Relaxed surfaces of CuS2 (Pa-3)

Miller indices refer to the conventional cell with roughly a = 5.8 Å. A slab's termination, or an adsorbate's site, needn't be the most stable one. Unless it was free, the lattice is the bulk crystal's, which may come from another functional.

A (100) slab with H added as an adsorbate (8 Cu, 1 H and 16 S atoms), relaxed in RPBE with the first 16 atoms held:
25
Lattice="5.9026 0 0 0 5.9026 0 0 0 24.1745" pbc="T T F"
S 2.314 0.698 5.785
S 0.638 3.649 5.785
Cu 0.112 0.007 6.547
Cu 2.839 2.958 6.547
S 5.305 2.39 6.854
S 3.548 5.341 6.854
S 2.345 2.298 8.819
S 0.606 5.249 8.819
Cu 5.894 2.914 9.356
Cu 2.96 5.865 9.356
S 5.306 0.548 9.964
S 3.548 3.499 9.964
S 2.354 0.548 11.71
S 0.597 3.499 11.71
Cu 2.943 2.914 12.319
Cu 0.008 5.865 12.319
S 3.567 5.271 12.919
S 5.371 2.284 12.951
S 2.445 2.286 14.707
Cu 0.098 3.21 15.001
Cu 2.903 5.731 15.135
S 3.731 3.508 15.771
S 0.93 5.004 16.188
S 5.341 0.581 16.268
H 5.186 0.641 17.617

A (100) slab (8 Cu and 16 S atoms), relaxed in RPBE with the first 16 atoms held:
24
Lattice="5.9026 0 0 0 5.9026 0 0 0 24.1745" pbc="T T F"
S 2.314 0.698 5.785
S 0.638 3.649 5.785
Cu 0.112 0.007 6.547
Cu 2.839 2.958 6.547
S 5.305 2.39 6.854
S 3.548 5.341 6.854
S 2.345 2.298 8.819
S 0.606 5.249 8.819
Cu 5.894 2.914 9.356
Cu 2.96 5.865 9.356
S 5.306 0.548 9.964
S 3.548 3.499 9.964
S 2.354 0.548 11.71
S 0.597 3.499 11.71
Cu 2.943 2.914 12.319
Cu 0.008 5.865 12.319
S 5.296 2.305 12.857
S 3.555 5.255 12.858
S 2.351 2.399 14.82
S 0.598 5.346 14.812
Cu 3.058 0.001 15.138
Cu 5.796 2.959 15.14
S 5.265 0.7 15.882
S 3.587 3.654 15.891
